Relaxed structures from a DFT study of the Σ13 (510)[001] symmetric tilt grain boundary in fcc Cu

They can include metastable forms and reference structures, such as a clean host or a free molecule. Learned potentials proposed many of the starting structures, and made any amorphous part.

One form of the boundary (Cu68), relaxed in r2SCAN:
68
Lattice="3.5757 0 0 0 9.1162 0 0 0 24.288" pbc="T T T"
Cu 0.894 7.161 0.225
Cu 2.682 5.423 0.556
Cu 0.894 3.694 0.853
Cu 2.682 1.955 1.184
Cu 0.894 0.201 1.564
Cu 2.682 7.529 1.95
Cu 0.894 5.734 2.327
Cu 2.682 3.999 2.665
Cu 0.894 2.329 2.968
Cu 2.682 0.601 3.29
Cu 0.894 7.902 3.623
Cu 2.682 6.037 4.029
Cu 0.894 4.306 4.532
Cu 2.682 2.719 4.875
Cu 0.894 0.994 5.008
Cu 2.682 8.2 5.259
Cu 0.894 6.398 5.621
Cu 2.682 1.153 6.776
Cu 0.894 2.988 6.776
Cu 2.682 4.827 6.776
Cu 0.894 8.51 6.776
Cu 0.894 6.398 7.932
Cu 2.682 8.2 8.294
Cu 0.894 0.994 8.545
Cu 2.682 2.719 8.678
Cu 0.894 4.306 9.021
Cu 2.682 6.037 9.523
Cu 0.894 7.902 9.93
Cu 2.682 0.601 10.263
Cu 0.894 2.329 10.585
Cu 2.682 3.999 10.888
Cu 0.894 5.734 11.226
Cu 2.682 7.529 11.603
Cu 0.894 0.201 11.989
Cu 2.682 1.955 12.369
Cu 0.894 3.694 12.7
Cu 2.682 5.423 12.997
Cu 0.894 7.161 13.328
Cu 2.682 8.915 13.708
Cu 0.894 1.587 14.094
Cu 2.682 3.382 14.471
Cu 0.894 5.118 14.809
Cu 2.682 6.787 15.112
Cu 0.894 8.515 15.434
Cu 2.682 1.214 15.767
Cu 0.894 3.079 16.174
Cu 2.682 4.81 16.676
Cu 0.894 6.397 17.019
Cu 2.682 8.123 17.152
Cu 0.894 0.916 17.403
Cu 2.682 2.718 17.765
Cu 2.682 0.606 18.92
Cu 0.894 4.289 18.92
Cu 2.682 6.128 18.92
Cu 0.894 7.963 18.92
Cu 2.682 2.718 20.076
Cu 0.894 0.916 20.438
Cu 2.682 8.123 20.689
Cu 0.894 6.397 20.822
Cu 2.682 4.81 21.165
Cu 0.894 3.079 21.667
Cu 2.682 1.214 22.074
Cu 0.894 8.515 22.407
Cu 2.682 6.787 22.729
Cu 0.894 5.118 23.032
Cu 2.682 3.382 23.37
Cu 0.894 1.587 23.747
Cu 2.682 8.915 24.133

One form of the boundary (Cu134), relaxed in r2SCAN:
134
Lattice="7.1513 0 0 3.5757 9.1162 0 0 0 23.9132" pbc="T T T"
Cu 1.788 0.807 0.106
Cu 5.363 0.799 0.152
Cu 3.562 8.134 0.529
Cu 7.165 8.134 0.529
Cu 5.363 6.376 0.918
Cu 8.939 6.374 0.864
Cu 3.564 4.643 1.199
Cu 7.163 4.643 1.199
Cu 1.788 2.925 1.51
Cu 5.363 2.933 1.482
Cu 3.57 1.184 1.86
Cu 7.157 1.184 1.86
Cu 5.363 8.539 2.194
Cu 8.939 8.517 2.278
Cu 3.514 6.702 2.627
Cu 7.213 6.702 2.627
Cu 5.363 4.922 2.995
Cu 8.939 4.966 3.04
Cu 3.558 3.284 3.319
Cu 7.169 3.284 3.319
Cu 1.788 1.574 3.608
Cu 5.363 1.623 3.559
Cu 3.597 8.857 3.941
Cu 7.13 8.857 3.941
Cu 5.363 7.04 4.126
Cu 8.939 7.036 4.461
Cu 3.589 5.254 4.831
Cu 7.138 5.254 4.831
Cu 5.363 3.65 5.273
Cu 1.788 3.696 5.315
Cu 5.363 0.222 5.448
Cu 3.555 1.951 5.377
Cu 7.172 1.951 5.377
Cu 1.788 0.121 5.569
Cu 4.032 7.217 6.048
Cu 6.695 7.217 6.048
Cu 8.939 7.504 6.881
Cu 3.612 0.224 7.119
Cu 7.115 0.224 7.119
Cu 1.788 2.02 7.196
Cu 5.363 2.008 7.184
Cu 3.617 3.78 7.208
Cu 7.11 3.78 7.208
Cu 5.363 5.556 7.529
Cu 8.939 5.33 7.686
Cu 3.635 7.213 8.394
Cu 7.092 7.213 8.394
Cu 5.363 9.032 8.68
Cu 8.939 9.062 8.782
Cu 3.582 1.755 8.985
Cu 7.145 1.755 8.985
Cu 1.788 3.424 9.225
Cu 5.363 3.468 9.165
Cu 3.591 5.086 9.515
Cu 7.136 5.086 9.515
Cu 8.939 6.843 9.954
Cu 5.363 6.853 10.025
Cu 3.595 8.699 10.403
Cu 7.132 8.699 10.403
Cu 1.788 1.359 10.727
Cu 5.363 1.383 10.761
Cu 3.581 3.089 11.059
Cu 7.146 3.089 11.059
Cu 8.939 4.79 11.348
Cu 5.363 4.774 11.358
Cu 3.564 6.527 11.695
Cu 7.163 6.527 11.695
Cu 5.363 8.317 12.108
Cu 8.939 8.309 12.063
Cu 3.562 0.982 12.486
Cu 7.165 0.982 12.486
Cu 1.788 2.742 12.82
Cu 5.363 2.741 12.874
Cu 3.564 4.473 13.155
Cu 7.163 4.473 13.155
Cu 5.363 6.183 13.439
Cu 8.939 6.191 13.467
Cu 3.57 7.932 13.817
Cu 7.157 7.932 13.817
Cu 1.788 0.6 14.235
Cu 5.363 0.578 14.151
Cu 3.514 2.415 14.583
Cu 7.213 2.415 14.583
Cu 1.788 4.15 14.997
Cu 5.363 4.194 14.951
Cu 3.558 5.833 15.276
Cu 7.169 5.833 15.276
Cu 5.363 7.494 15.516
Cu 8.939 7.542 15.565
Cu 3.597 0.259 15.897
Cu 7.13 0.259 15.897
Cu 5.363 2.076 16.082
Cu 1.788 2.081 16.418
Cu 3.589 3.862 16.788
Cu 7.138 3.862 16.788
Cu 5.363 5.466 17.23
Cu 8.939 5.42 17.271
Cu 3.555 7.165 17.334
Cu 7.172 7.165 17.334
Cu 5.363 8.894 17.405
Cu 8.939 8.995 17.526
Cu 4.032 1.899 18.004
Cu 6.695 1.899 18.004
Cu 1.788 1.612 18.838
Cu 5.363 7.108 19.14
Cu 3.612 8.893 19.076
Cu 7.115 8.893 19.076
Cu 3.617 5.336 19.165
Cu 7.11 5.336 19.165
Cu 8.939 7.096 19.152
Cu 5.363 3.561 19.486
Cu 1.788 3.786 19.642
Cu 3.635 1.903 20.351
Cu 7.092 1.903 20.351
Cu 5.363 0.084 20.636
Cu 1.788 0.054 20.739
Cu 3.582 7.361 20.941
Cu 7.145 7.361 20.941
Cu 5.363 5.648 21.122
Cu 8.939 5.692 21.181
Cu 3.591 4.03 21.472
Cu 7.136 4.03 21.472
Cu 1.788 2.273 21.911
Cu 5.363 2.263 21.982
Cu 3.595 0.418 22.359
Cu 7.132 0.418 22.359
Cu 5.363 7.733 22.717
Cu 8.939 7.758 22.684
Cu 3.581 6.027 23.015
Cu 7.146 6.027 23.015
Cu 1.788 4.326 23.305
Cu 5.363 4.342 23.315
Cu 3.564 2.589 23.652
Cu 7.163 2.589 23.652

One form of the boundary (Cu138), relaxed in r2SCAN:
138
Lattice="7.1513 0 0 0 9.1162 0 0 0 24.6314" pbc="T T T"
Cu 4.466 7.048 0.242
Cu 0.897 7.07 0.231
Cu 2.685 5.335 0.556
Cu 6.254 5.336 0.56
Cu 0.893 3.599 0.844
Cu 4.47 3.61 0.884
Cu 2.693 1.858 1.201
Cu 6.246 1.851 1.204
Cu 0.891 0.091 1.588
Cu 4.473 0.096 1.571
Cu 2.681 7.429 1.98
Cu 6.257 7.433 1.956
Cu 0.903 5.647 2.335
Cu 4.46 5.647 2.35
Cu 2.676 3.914 2.673
Cu 6.263 3.909 2.67
Cu 0.887 2.217 2.971
Cu 4.477 2.217 2.983
Cu 2.683 0.494 3.291
Cu 6.256 0.489 3.324
Cu 0.876 7.812 3.655
Cu 4.487 7.817 3.651
Cu 6.26 5.969 4.028
Cu 2.679 5.963 4.084
Cu 0.883 4.209 4.524
Cu 4.481 4.208 4.525
Cu 2.68 2.547 4.803
Cu 6.258 2.595 4.875
Cu 0.883 0.88 5.059
Cu 4.48 0.88 5.062
Cu 2.682 8.189 5.272
Cu 6.257 8.141 5.372
Cu 0.843 6.331 5.655
Cu 4.519 6.333 5.651
Cu 2.683 4.443 6.362
Cu 6.256 4.683 6.501
Cu 2.681 1.179 6.848
Cu 0.841 2.908 6.84
Cu 4.523 2.905 6.84
Cu 6.258 1.108 6.862
Cu 0.937 8.465 6.928
Cu 4.426 8.464 6.929
Cu 2.682 6.619 7.173
Cu 0.431 6.335 7.992
Cu 4.932 6.335 7.99
Cu 6.257 8.356 8.483
Cu 2.682 8.472 8.587
Cu 0.883 1.079 8.672
Cu 4.481 1.079 8.673
Cu 2.682 2.799 8.751
Cu 6.258 2.799 8.773
Cu 0.895 4.382 9.22
Cu 4.468 4.381 9.22
Cu 2.682 6.164 9.588
Cu 6.257 6.157 9.913
Cu 0.877 7.975 10.093
Cu 4.487 7.976 10.097
Cu 6.257 0.706 10.438
Cu 2.683 0.744 10.484
Cu 0.891 2.415 10.739
Cu 4.473 2.415 10.739
Cu 2.681 4.088 11.019
Cu 6.259 4.064 11.068
Cu 0.954 5.826 11.427
Cu 4.409 5.824 11.426
Cu 2.681 7.631 11.762
Cu 6.258 7.656 11.833
Cu 0.895 0.3 12.167
Cu 4.469 0.301 12.175
Cu 6.254 2.046 12.547
Cu 2.685 2.069 12.558
Cu 0.898 3.78 12.876
Cu 4.466 3.781 12.871
Cu 2.681 5.506 13.2
Cu 6.258 5.517 13.16
Cu 0.905 7.266 13.519
Cu 4.458 7.258 13.516
Cu 2.679 9.021 13.886
Cu 6.261 9.026 13.904
Cu 0.894 1.683 14.272
Cu 4.47 1.687 14.295
Cu 2.691 3.469 14.665
Cu 6.249 3.469 14.651
Cu 0.888 5.207 14.985
Cu 4.476 5.202 14.988
Cu 2.674 6.899 15.299
Cu 6.265 6.899 15.287
Cu 0.896 8.627 15.64
Cu 4.468 8.622 15.607
Cu 2.664 1.299 15.966
Cu 6.275 1.304 15.971
Cu 0.892 3.148 16.344
Cu 4.473 3.153 16.4
Cu 2.671 4.908 16.841
Cu 6.269 4.907 16.84
Cu 4.471 6.569 17.119
Cu 0.893 6.521 17.191
Cu 2.671 8.236 17.378
Cu 6.269 8.236 17.375
Cu 4.47 0.927 17.588
Cu 0.894 0.975 17.688
Cu 2.632 2.783 17.967
Cu 6.308 2.785 17.971
Cu 4.468 4.673 18.678
Cu 0.896 4.433 18.816
Cu 2.725 0.652 19.244
Cu 6.214 0.651 19.244
Cu 2.628 6.211 19.156
Cu 6.311 6.208 19.156
Cu 4.47 7.938 19.164
Cu 0.893 8.008 19.177
Cu 4.47 2.497 19.488
Cu 2.219 2.782 20.306
Cu 6.72 2.781 20.307
Cu 0.895 0.76 20.798
Cu 4.469 0.644 20.902
Cu 2.67 8.038 20.989
Cu 6.268 8.037 20.988
Cu 0.894 6.318 21.088
Cu 4.469 6.317 21.067
Cu 2.683 4.735 21.536
Cu 6.256 4.734 21.536
Cu 4.469 2.952 21.904
Cu 0.894 2.959 22.229
Cu 2.665 1.14 22.413
Cu 6.274 1.141 22.409
Cu 0.894 8.41 22.754
Cu 4.469 8.373 22.8
Cu 2.679 6.701 23.055
Cu 6.26 6.701 23.055
Cu 4.47 5.028 23.335
Cu 0.893 5.052 23.384
Cu 2.742 3.292 23.742
Cu 6.197 3.291 23.743
Cu 0.893 1.46 24.149
Cu 4.47 1.485 24.077
Cu 2.683 8.815 24.491
Cu 6.256 8.816 24.483

One form of the boundary (Cu68), relaxed in r2SCAN:
68
Lattice="3.5757 0 0 0 9.1162 0 0 0 24.5087" pbc="T T T"
Cu 0 8.036 0.215
Cu 1.788 6.338 0.528
Cu 0 4.605 0.8
Cu 1.788 2.817 1.092
Cu 0 1.011 1.545
Cu 1.788 8.398 2.043
Cu 0 6.679 2.355
Cu 1.788 4.881 2.554
Cu 0 3.124 2.783
Cu 1.788 1.557 3.219
Cu 0 8.814 3.774
Cu 0 5.009 4.162
Cu 1.788 6.898 4.244
Cu 0 2.34 5.147
Cu 1.788 0.451 5.23
Cu 1.788 4.256 5.617
Cu 0 6.115 6.173
Cu 1.788 7.682 6.608
Cu 0 0.323 6.837
Cu 1.788 2.121 7.036
Cu 0 3.84 7.348
Cu 1.788 5.569 7.846
Cu 0 7.375 8.3
Cu 1.788 0.047 8.592
Cu 0 1.78 8.864
Cu 1.788 3.478 9.176
Cu 0 5.217 9.564
Cu 1.788 7.013 9.976
Cu 0 8.81 10.346
Cu 1.788 1.427 10.669
Cu 0 3.131 10.977
Cu 1.788 4.864 11.3
Cu 0 6.661 11.67
Cu 1.788 8.457 12.082
Cu 0 1.08 12.47
Cu 1.788 2.778 12.782
Cu 0 4.511 13.054
Cu 1.788 6.299 13.346
Cu 0 8.106 13.8
Cu 1.788 0.718 14.298
Cu 0 2.437 14.609
Cu 1.788 4.235 14.808
Cu 0 5.992 15.038
Cu 1.788 7.559 15.473
Cu 0 0.302 16.029
Cu 0 4.107 16.416
Cu 1.788 2.219 16.499
Cu 0 6.777 17.401
Cu 1.788 8.665 17.484
Cu 1.788 4.86 17.871
Cu 0 3.001 18.427
Cu 1.788 1.434 18.863
Cu 0 8.793 19.092
Cu 1.788 6.995 19.291
Cu 0 5.276 19.602
Cu 1.788 3.548 20.1
Cu 0 1.741 20.554
Cu 1.788 9.069 20.846
Cu 0 7.337 21.118
Cu 1.788 5.639 21.431
Cu 0 3.899 21.818
Cu 1.788 2.103 22.23
Cu 0 0.306 22.6
Cu 1.788 7.69 22.924
Cu 0 5.985 23.231
Cu 1.788 4.252 23.555
Cu 0 2.455 23.924
Cu 1.788 0.659 24.336

One form of the boundary (Cu68), relaxed in r2SCAN:
68
Lattice="3.5757 0 0 0 9.1162 0 0 0 24.5087" pbc="T T T"
Cu 0 5.217 0.185
Cu 1.788 3.478 0.572
Cu 0 1.78 0.885
Cu 1.788 0.047 1.157
Cu 0 7.375 1.449
Cu 1.788 5.569 1.903
Cu 0 3.84 2.401
Cu 1.788 2.121 2.712
Cu 0 0.323 2.911
Cu 1.788 7.682 3.14
Cu 0 6.115 3.576
Cu 1.788 4.256 4.132
Cu 1.788 0.451 4.519
Cu 0 2.34 4.602
Cu 1.788 6.898 5.504
Cu 0 5.009 5.587
Cu 0 8.814 5.974
Cu 1.788 1.557 6.53
Cu 0 3.124 6.965
Cu 1.788 4.881 7.194
Cu 0 6.679 7.393
Cu 1.788 8.399 7.705
Cu 0 1.011 8.203
Cu 1.788 2.817 8.657
Cu 0 4.605 8.949
Cu 1.788 6.338 9.221
Cu 0 8.036 9.533
Cu 1.788 0.659 9.921
Cu 0 2.455 10.333
Cu 1.788 4.252 10.703
Cu 0 5.985 11.026
Cu 1.788 7.69 11.334
Cu 0 0.306 11.657
Cu 1.788 2.103 12.027
Cu 0 3.899 12.439
Cu 1.788 5.639 12.827
Cu 0 7.337 13.139
Cu 1.788 9.069 13.411
Cu 0 1.741 13.703
Cu 1.788 3.548 14.157
Cu 0 5.276 14.655
Cu 1.788 6.995 14.967
Cu 0 8.793 15.166
Cu 1.788 1.434 15.395
Cu 0 3.001 15.83
Cu 1.788 4.86 16.386
Cu 1.788 8.665 16.773
Cu 0 6.777 16.856
Cu 1.788 2.218 17.758
Cu 0 4.107 17.841
Cu 0 0.302 18.228
Cu 1.788 7.559 18.784
Cu 0 5.992 19.22
Cu 1.788 4.235 19.449
Cu 0 2.437 19.648
Cu 1.788 0.718 19.959
Cu 0 8.106 20.457
Cu 1.788 6.299 20.911
Cu 0 4.511 21.203
Cu 1.788 2.778 21.475
Cu 0 1.08 21.788
Cu 1.788 8.457 22.175
Cu 0 6.661 22.587
Cu 1.788 4.864 22.957
Cu 0 3.131 23.281
Cu 1.788 1.427 23.588
Cu 0 8.81 23.912
Cu 1.788 7.013 24.281

One form of the boundary (Cu206), relaxed in r2SCAN:
206
Lattice="10.727 0 0 0 9.1162 0 0 0 24.4808" pbc="T T T"
Cu 6.269 4.718 0.132
Cu 9.831 4.721 0.145
Cu 2.689 4.711 0.158
Cu 0.898 2.94 0.525
Cu 8.051 2.928 0.525
Cu 4.478 2.915 0.575
Cu 2.704 1.142 0.937
Cu 9.834 1.137 0.87
Cu 6.255 1.138 0.955
Cu 0.894 8.519 1.242
Cu 8.05 8.523 1.248
Cu 4.484 8.541 1.263
Cu 2.681 6.845 1.537
Cu 6.277 6.849 1.538
Cu 9.832 6.851 1.552
Cu 4.481 5.134 1.826
Cu 0.891 5.116 1.873
Cu 8.053 5.119 1.866
Cu 2.666 3.293 2.231
Cu 6.286 3.307 2.213
Cu 9.837 3.309 2.208
Cu 0.855 1.459 2.563
Cu 8.115 1.452 2.593
Cu 4.458 1.448 2.76
Cu 2.667 8.802 3.104
Cu 6.28 8.805 3.128
Cu 9.847 8.837 3.135
Cu 4.474 7.166 3.376
Cu 0.875 7.22 3.457
Cu 8.075 7.227 3.461
Cu 2.661 5.512 3.601
Cu 6.289 5.514 3.603
Cu 9.834 5.5 3.598
Cu 4.477 3.745 3.774
Cu 0.888 3.634 3.869
Cu 8.06 3.631 3.869
Cu 6.432 1.789 4.211
Cu 9.877 1.823 4.249
Cu 2.476 1.748 4.262
Cu 4.461 8.951 5.077
Cu 8.157 0.192 5.296
Cu 2.708 3.925 5.417
Cu 6.233 3.928 5.424
Cu 9.831 3.941 5.406
Cu 0.885 5.669 5.401
Cu 8.054 5.674 5.4
Cu 4.468 5.762 5.387
Cu 2.567 7.485 5.397
Cu 6.359 7.481 5.402
Cu 9.838 7.461 5.394
Cu 0.775 0.214 5.542
Cu 4.479 2.106 5.499
Cu 2.446 1.847 6.638
Cu 6.56 1.809 6.582
Cu 9.765 1.863 6.584
Cu 0.859 3.692 6.968
Cu 8.065 3.711 6.976
Cu 4.465 3.84 7.074
Cu 9.828 5.545 7.206
Cu 2.664 5.585 7.193
Cu 6.265 5.585 7.198
Cu 0.86 7.27 7.331
Cu 4.466 7.313 7.296
Cu 8.064 7.267 7.327
Cu 2.64 8.868 7.675
Cu 6.293 8.867 7.687
Cu 9.814 8.878 7.676
Cu 4.49 1.526 8.052
Cu 0.791 1.515 8.252
Cu 8.106 1.53 8.308
Cu 2.653 3.384 8.604
Cu 6.279 3.372 8.601
Cu 9.823 3.379 8.633
Cu 0.888 5.192 8.941
Cu 4.468 5.241 8.984
Cu 8.035 5.195 8.954
Cu 2.673 6.923 9.248
Cu 6.256 6.922 9.257
Cu 9.824 6.906 9.253
Cu 4.464 8.603 9.507
Cu 0.878 8.577 9.561
Cu 8.044 8.572 9.565
Cu 2.691 1.209 9.845
Cu 6.231 1.202 9.874
Cu 9.829 1.198 9.975
Cu 4.465 2.997 10.24
Cu 0.892 3.009 10.294
Cu 8.034 3.016 10.318
Cu 2.68 4.799 10.665
Cu 6.248 4.798 10.684
Cu 9.827 4.798 10.676
Cu 0.892 6.546 11.037
Cu 4.47 6.577 11.064
Cu 8.028 6.55 11.059
Cu 2.691 8.293 11.361
Cu 6.243 8.289 11.378
Cu 9.817 8.273 11.384
Cu 0.91 0.899 11.668
Cu 4.458 0.888 11.66
Cu 8.021 0.889 11.68
Cu 2.686 2.634 11.99
Cu 6.235 2.62 11.994
Cu 9.833 2.644 12.02
Cu 0.896 4.395 12.386
Cu 4.458 4.399 12.373
Cu 8.038 4.405 12.398
Cu 2.676 6.188 12.765
Cu 6.249 6.201 12.815
Cu 9.829 6.176 12.765
Cu 0.893 7.979 13.11
Cu 4.472 7.978 13.196
Cu 8.023 7.974 13.177
Cu 2.676 0.593 13.488
Cu 6.243 0.575 13.503
Cu 9.833 0.597 13.482
Cu 0.895 2.265 13.792
Cu 4.45 2.268 13.778
Cu 8.046 2.272 13.777
Cu 2.674 3.998 14.106
Cu 6.246 3.982 14.067
Cu 9.836 4 14.113
Cu 0.89 5.807 14.449
Cu 4.441 5.81 14.454
Cu 8.061 5.824 14.471
Cu 2.612 7.664 14.833
Cu 9.872 7.657 14.803
Cu 6.269 7.668 15
Cu 8.06 0.314 15.345
Cu 0.88 0.279 15.375
Cu 4.447 0.311 15.368
Cu 6.253 1.95 15.617
Cu 2.652 1.889 15.701
Cu 9.852 1.897 15.697
Cu 0.893 3.616 15.838
Cu 4.438 3.603 15.843
Cu 8.066 3.604 15.842
Cu 6.25 5.371 16.015
Cu 2.667 5.485 16.11
Cu 9.839 5.482 16.11
Cu 0.85 7.293 16.49
Cu 4.295 7.327 16.451
Cu 8.251 7.368 16.502
Cu 6.265 0.165 17.318
Cu 2.57 8.924 17.536
Cu 4.368 1.635 17.643
Cu 8.16 1.631 17.637
Cu 0.889 1.656 17.634
Cu 2.673 3.442 17.64
Cu 6.259 3.355 17.628
Cu 9.842 3.447 17.641
Cu 0.896 5.175 17.646
Cu 4.494 5.188 17.665
Cu 8.019 5.191 17.657
Cu 6.247 7.01 17.739
Cu 9.952 8.902 17.782
Cu 0.962 7.254 18.825
Cu 4.167 7.308 18.822
Cu 8.281 7.269 18.878
Cu 2.662 5.405 19.216
Cu 9.868 5.425 19.208
Cu 6.262 5.276 19.315
Cu 4.462 3.532 19.439
Cu 8.063 3.531 19.433
Cu 0.899 3.571 19.446
Cu 6.261 1.803 19.537
Cu 2.663 1.849 19.568
Cu 9.867 1.846 19.571
Cu 0.913 0.239 19.917
Cu 4.434 0.249 19.927
Cu 8.087 0.248 19.916
Cu 6.237 7.59 20.293
Cu 2.621 7.586 20.548
Cu 9.936 7.601 20.493
Cu 4.448 5.745 20.841
Cu 8.074 5.733 20.845
Cu 0.904 5.737 20.874
Cu 2.692 3.922 21.194
Cu 6.259 3.875 21.225
Cu 9.839 3.924 21.181
Cu 0.903 2.21 21.493
Cu 4.471 2.194 21.497
Cu 8.054 2.193 21.488
Cu 6.262 0.513 21.747
Cu 2.683 0.544 21.806
Cu 9.849 0.539 21.801
Cu 4.496 7.914 22.114
Cu 8.036 7.907 22.085
Cu 0.898 7.918 22.215
Cu 6.262 6.12 22.481
Cu 9.835 6.107 22.534
Cu 2.693 6.1 22.559
Cu 0.9 4.318 22.917
Cu 4.479 4.318 22.924
Cu 8.047 4.318 22.906
Cu 6.257 2.539 23.304
Cu 2.699 2.566 23.3
Cu 9.835 2.57 23.277
Cu 0.91 0.843 23.624
Cu 4.484 0.827 23.619
Cu 8.036 0.823 23.601
Cu 2.706 8.227 23.921
Cu 6.269 8.228 23.901
Cu 9.817 8.217 23.908
Cu 4.492 6.496 24.234
Cu 8.041 6.482 24.23
Cu 0.894 6.472 24.26

One form of the boundary (Cu206), relaxed in r2SCAN:
206
Lattice="10.727 0 0 3.5757 9.1162 0 0 0 24.5182" pbc="T T T"
Cu 4.463 6.978 0.116
Cu 8.039 6.995 0.134
Cu 11.636 6.98 0.114
Cu 2.688 5.271 0.427
Cu 6.251 5.277 0.431
Cu 9.836 5.281 0.444
Cu 4.474 3.54 0.74
Cu 11.627 3.541 0.743
Cu 8.038 3.547 0.763
Cu 2.691 1.77 1.109
Cu 6.254 1.776 1.106
Cu 9.831 1.767 1.112
Cu 4.469 0 1.5
Cu 8.046 0.006 1.484
Cu 4.472 9.107 1.504
Cu 9.824 7.348 1.871
Cu 13.425 7.341 1.876
Cu 6.253 7.354 1.885
Cu 4.496 5.585 2.225
Cu 8.018 5.59 2.226
Cu 11.625 5.579 2.23
Cu 2.698 3.85 2.526
Cu 9.821 3.844 2.527
Cu 6.258 3.862 2.558
Cu 0.896 2.133 2.826
Cu 8.026 2.14 2.869
Cu 4.491 2.154 2.853
Cu 2.695 0.391 3.222
Cu 6.259 0.395 3.216
Cu 9.823 0.388 3.215
Cu 11.62 7.732 3.531
Cu 4.474 7.72 3.62
Cu 8.045 7.716 3.612
Cu 2.729 5.881 3.935
Cu 9.79 5.882 3.93
Cu 6.258 5.91 4.028
Cu 11.617 4.101 4.335
Cu 4.507 4.17 4.397
Cu 8.019 4.176 4.388
Cu 2.715 2.493 4.647
Cu 6.273 2.544 4.734
Cu 9.79 2.483 4.655
Cu 0.888 0.843 4.901
Cu 4.506 0.833 4.921
Cu 8.021 0.785 4.959
Cu 9.869 8.037 5.255
Cu 6.267 8.053 5.286
Cu 13.365 8.052 5.257
Cu 11.622 6.209 5.437
Cu 4.431 6.239 5.69
Cu 8.083 6.232 5.696
Cu 2.708 4.406 6.179
Cu 9.815 4.408 6.174
Cu 11.618 2.831 6.624
Cu 2.717 1.141 6.692
Cu 6.281 1.101 6.735
Cu 9.78 1.141 6.708
Cu 4.581 2.93 6.686
Cu 7.941 2.948 6.697
Cu 4.444 8.507 6.745
Cu 8.079 8.487 6.77
Cu 11.616 8.385 6.891
Cu 6.251 4.875 7.014
Cu 10.296 6.363 7.355
Cu 12.921 6.35 7.368
Cu 4.54 6.537 8.034
Cu 7.961 6.526 8.047
Cu 6.252 8.345 8.318
Cu 9.776 8.436 8.439
Cu 13.471 8.435 8.41
Cu 0.919 1.099 8.492
Cu 4.427 1.115 8.518
Cu 8.066 1.102 8.533
Cu 2.633 2.894 8.547
Cu 9.884 2.871 8.559
Cu 6.253 2.788 8.653
Cu 11.615 4.668 8.845
Cu 4.469 4.41 9.019
Cu 8.045 4.4 9.019
Cu 6.248 6.183 9.635
Cu 2.711 6.264 9.666
Cu 9.806 6.263 9.663
Cu 11.632 8.049 9.939
Cu 4.502 8.077 10.017
Cu 7.998 8.084 10.018
Cu 2.661 0.781 10.273
Cu 6.252 0.795 10.317
Cu 9.86 0.804 10.294
Cu 11.629 2.536 10.493
Cu 4.442 2.473 10.57
Cu 8.064 2.474 10.572
Cu 2.671 4.156 10.847
Cu 9.847 4.152 10.838
Cu 6.253 4.114 10.89
Cu 4.478 5.883 11.296
Cu 8.033 5.884 11.282
Cu 11.62 5.902 11.265
Cu 6.252 7.704 11.68
Cu 9.836 7.733 11.662
Cu 13.407 7.732 11.672
Cu 0.894 0.407 12.03
Cu 4.457 0.393 12.036
Cu 8.056 0.383 12.02
Cu 2.667 2.137 12.373
Cu 6.263 2.122 12.393
Cu 9.84 2.138 12.375
Cu 4.466 3.835 12.703
Cu 8.052 3.839 12.69
Cu 11.615 3.845 12.686
Cu 2.675 5.575 13.002
Cu 6.265 5.57 13.022
Cu 9.829 5.576 12.999
Cu 4.472 7.349 13.371
Cu 8.048 7.341 13.365
Cu 11.612 7.347 13.368
Cu 6.256 9.11 13.743
Cu 6.258 0 13.759
Cu 9.831 0.01 13.763
Cu 0.878 1.775 14.135
Cu 4.478 1.769 14.13
Cu 8.05 1.762 14.144
Cu 2.678 3.538 14.489
Cu 6.285 3.526 14.485
Cu 9.806 3.531 14.484
Cu 4.481 5.272 14.786
Cu 8.044 5.254 14.817
Cu 11.605 5.266 14.785
Cu 6.276 6.976 15.128
Cu 9.812 6.962 15.112
Cu 13.406 6.983 15.085
Cu 4.48 8.728 15.475
Cu 8.043 8.722 15.475
Cu 11.608 8.726 15.481
Cu 2.683 1.384 15.79
Cu 6.258 1.401 15.871
Cu 9.829 1.396 15.879
Cu 4.513 3.234 16.189
Cu 11.574 3.235 16.194
Cu 8.044 3.206 16.287
Cu 6.284 4.94 16.647
Cu 2.685 5.016 16.594
Cu 9.796 4.947 16.656
Cu 4.513 6.633 16.914
Cu 11.587 6.623 16.906
Cu 8.029 6.572 16.993
Cu 6.281 8.332 17.218
Cu 9.796 8.283 17.18
Cu 13.415 8.274 17.161
Cu 0.938 1.064 17.516
Cu 4.434 1.079 17.514
Cu 8.036 1.063 17.545
Cu 2.68 2.907 17.696
Cu 9.871 2.877 17.949
Cu 6.219 2.884 17.956
Cu 4.488 4.708 18.433
Cu 11.595 4.71 18.438
Cu 9.722 6.186 18.945
Cu 2.685 6.285 18.883
Cu 6.224 0.629 19.029
Cu 9.859 0.61 19.004
Cu 6.362 6.168 18.956
Cu 4.523 7.975 18.967
Cu 8.021 8.015 18.994
Cu 11.586 7.975 18.951
Cu 2.686 0.732 19.15
Cu 8.052 4.241 19.273
Cu 1.382 2.766 19.627
Cu 4.007 2.753 19.614
Cu 6.341 2.59 20.306
Cu 9.762 2.579 20.293
Cu 8.051 0.771 20.577
Cu 0.831 0.681 20.669
Cu 4.527 0.68 20.698
Cu 4.419 6.245 20.818
Cu 11.67 6.222 20.806
Cu 6.237 8.014 20.792
Cu 9.876 8.001 20.777
Cu 13.384 8.017 20.751
Cu 8.049 6.328 20.912
Cu 2.688 4.449 21.105
Cu 6.257 4.717 21.278
Cu 9.834 4.706 21.278
Cu 4.496 2.853 21.922
Cu 8.054 2.933 21.894
Cu 11.591 2.852 21.925
Cu 2.671 1.067 22.199
Cu 6.304 1.032 22.277
Cu 9.8 1.039 22.276
Cu 11.641 8.335 22.532
Cu 4.443 8.312 22.553
Cu 8.051 8.321 22.576
Cu 2.674 6.58 22.753
Cu 6.239 6.642 22.831
Cu 9.86 6.643 22.829
Cu 4.455 4.965 23.098
Cu 8.05 5.002 23.149
Cu 11.631 4.96 23.106
Cu 2.683 3.214 23.524
Cu 6.269 3.232 23.541
Cu 9.824 3.233 23.555
Cu 0.895 1.384 23.932
Cu 4.466 1.384 23.921
Cu 8.05 1.413 23.939
Cu 6.247 8.733 24.279
Cu 9.846 8.723 24.295
Cu 13.408 8.709 24.289
